Relaxed crystal structures

LaIr3Zn2 (P6/mmm), relaxed in r2SCAN:
{"group": "P6/mmm", "cell": {"a": 5.482, "c": 4.011}, "sites": [["La", "1a", 0, 0, 0], ["Zn", "2c", "1/3", "2/3", 0], ["Ir", "3g", 0.5, 0, 0.5]]}

La2Pt3Zn14 (R-3m), relaxed in r2SCAN:
{"group": "R-3m", "cell": {"a": 9.066, "c": 13.252}, "sites": [["La", "6c", 0, 0, 0.3366], ["Zn", "6c", 0, 0, 0.0996], ["Pt", "9d", 0.5, 0, 0.5], ["Zn", "18f", 0.2909, 0, 0], ["Zn", "18h", 0.4986, 0.5014, 0.1528]]}

La2Cu8Zn9 (R-3m), relaxed in r2SCAN:
{"group": "R-3m", "cell": {"a": 8.875, "c": 12.708}, "sites": [["La", "6c", 0, 0, 0.3423], ["Cu", "6c", 0, 0, 0.0972], ["Zn", "9d", 0.5, 0, 0.5], ["Cu", "18f", 0.284, 0, 0], ["Zn", "18h", 0.502, 0.498, 0.1545]]}

La2Cu11Zn6 (R-3m), relaxed in r2SCAN:
{"group": "R-3m", "cell": {"a": 8.797, "c": 12.615}, "sites": [["La", "6c", 0, 0, 0.3454], ["Cu", "6c", 0, 0, 0.0984], ["Cu", "9d", 0.5, 0, 0.5], ["Cu", "18f", 0.284, 0, 0], ["Zn", "18h", 0.5063, 0.4937, 0.1541]]}

LaRu3Zn2 (P6/mmm), relaxed in r2SCAN:
{"group": "P6/mmm", "cell": {"a": 5.386, "c": 4.158}, "sites": [["La", "1a", 0, 0, 0], ["Zn", "2c", "1/3", "2/3", 0], ["Ru", "3g", 0.5, 0, 0.5]]}

LaRu3Zn2 (P6/mmm), no spin, relaxed in r2SCAN:
{"group": "P6/mmm", "cell": {"a": 5.352, "c": 4.156}, "sites": [["La", "1a", 0, 0, 0], ["Zn", "2c", "1/3", "2/3", 0], ["Ru", "3g", 0.5, 0, 0.5]]}
